Relaxed structures: In0.1875Al0.125Ga0.6875As0.0625P0.9375/In0.3125Ga0.6875As0.8125P0.1875 on GaAs(001)

Each layer is strained to the substrate's lattice, and an alloy is one quasirandom cell.

Bulk In0.1875Al0.125Ga0.6875As0.0625P0.9375, strained in its (001) plane (2 Al, 1 As, 11 Ga, 3 In and 15 P atoms), relaxed in r2SCAN+rVV10:
32
Lattice="7.9917 0 0 0 7.9917 0 0 0 10.8521" pbc="T T T"
In 0.044 0.001 0.641
Ga 3.952 0 0.655
In 0.002 3.995 0.676
Ga 3.99 3.996 0.687
P 2.091 0 2.12
As 5.905 0 2.116
P 2.103 3.996 2.095
P 5.887 3.995 2.092
Ga 2.05 2.014 3.419
Ga 2.05 5.978 3.418
Ga 5.946 2.056 3.452
Ga 5.946 5.935 3.451
P 0.008 2.099 4.679
P 0.009 5.893 4.678
P 3.99 2.004 4.81
P 3.989 5.987 4.808
Al 0.006 3.998 6.103
Ga 3.99 3.997 6.12
Ga 3.995 7.99 6.116
In 7.989 7.991 6.103
P 2.013 3.995 7.434
P 5.979 3.997 7.436
P 2.103 -0.001 7.515
P 5.883 0.001 7.52
Ga 2.051 2.02 8.782
Al 5.945 2.014 8.79
Ga 2.048 5.971 8.781
Ga 5.942 5.98 8.789
P 0.006 2.007 9.983
P 0.004 5.985 9.989
P 3.99 2.017 10.187
P 3.987 5.974 10.188

A superlattice of the two layers (2 Al, 22 As, 32 Ga, 14 In and 26 P atoms), relaxed in r2SCAN:
96
Lattice="7.9917 0 0 0 7.9917 0 0 0 33.7966" pbc="T T T"
Ga 3.929 0.02 0.735
In 0.006 4.03 0.712
Ga 3.969 3.977 0.721
In 0.055 7.964 0.731
P 2.097 4.013 2.144
P 5.88 3.996 2.111
As 5.898 0.002 2.163
P 2.09 7.981 2.206
Ga 2.044 2.024 3.461
Ga 5.947 2.063 3.482
Ga 5.937 5.931 3.48
Ga 2.054 5.973 3.481
P 0.003 2.103 4.711
P 7.99 5.892 4.707
P 3.992 2.008 4.836
P 3.996 5.985 4.848
Ga 3.997 0.001 6.139
In 7.983 -0.001 6.123
Al 0.001 4 6.121
Ga 3.992 3.995 6.141
P 2.01 3.997 7.434
P 5.979 3.994 7.444
P 2.1 0 7.528
P 5.884 0.001 7.54
Ga 2.049 2.029 8.778
Al 5.948 2.021 8.79
Ga 2.045 5.963 8.78
Ga 5.944 5.97 8.79
P 0.005 2.024 9.974
P 0.004 5.968 9.987
P 3.992 2.029 10.168
P 3.988 5.963 10.175
In 0.039 0.005 11.448
Ga 3.953 0.002 11.453
Ga 3.993 3.993 11.535
In 7.989 3.991 11.546
P 2.097 0.006 12.892
As 5.898 0.001 12.901
P 2.111 3.989 12.949
P 5.878 3.992 12.964
Ga 2.059 1.976 14.233
Ga 2.053 6.014 14.203
Ga 5.938 2.015 14.28
Ga 5.941 5.973 14.272
P 0.027 5.991 15.44
P 0.015 1.999 15.462
P 3.985 1.908 15.645
P 3.968 6.08 15.604
In 0.046 4.004 16.987
In 3.967 4.012 17.044
In 0.026 7.982 16.984
Ga 3.978 7.969 17.025
As 5.915 7.904 18.485
As 2.083 0 18.572
As 6.018 4.087 18.576
As 1.991 3.993 18.684
Ga 2.053 1.974 20.026
In 5.958 1.977 20.037
Ga 2.007 6.017 20.021
Ga 5.99 6.016 20.012
As 0.003 6.011 21.439
As 3.998 5.997 21.431
As 0.115 1.985 21.48
P 3.893 1.994 21.473
Ga 3.961 0.046 22.796
Ga 3.963 3.948 22.796
Ga 0.039 0.003 22.865
Ga 0.041 3.993 22.866
As 5.974 0.092 24.158
As 5.964 3.9 24.183
As 2.039 4.003 24.296
As 2.023 7.984 24.272
Ga 2.051 1.981 25.69
Ga 5.933 1.977 25.675
Ga 2.063 6.01 25.69
In 5.936 6.009 25.687
As 7.984 1.996 27.014
P 3.993 1.901 27.066
As 0.11 5.989 27.096
P 3.887 6.089 27.147
Ga 3.947 0.008 28.524
In 3.965 3.981 28.52
In 0.038 0.021 28.679
In 0.044 3.968 28.684
As 5.841 7.918 30.044
As 2.147 0.04 30.182
As 5.937 4.076 30.16
As 2.074 3.96 30.27
In 5.875 1.967 31.634
Ga 2.065 6.01 31.571
Ga 5.904 6.03 31.571
Ga 2.124 1.984 31.674
As 7.983 6.018 32.846
As 0.092 1.984 32.96
As 3.978 6.002 33.1
P 3.905 1.992 33.214
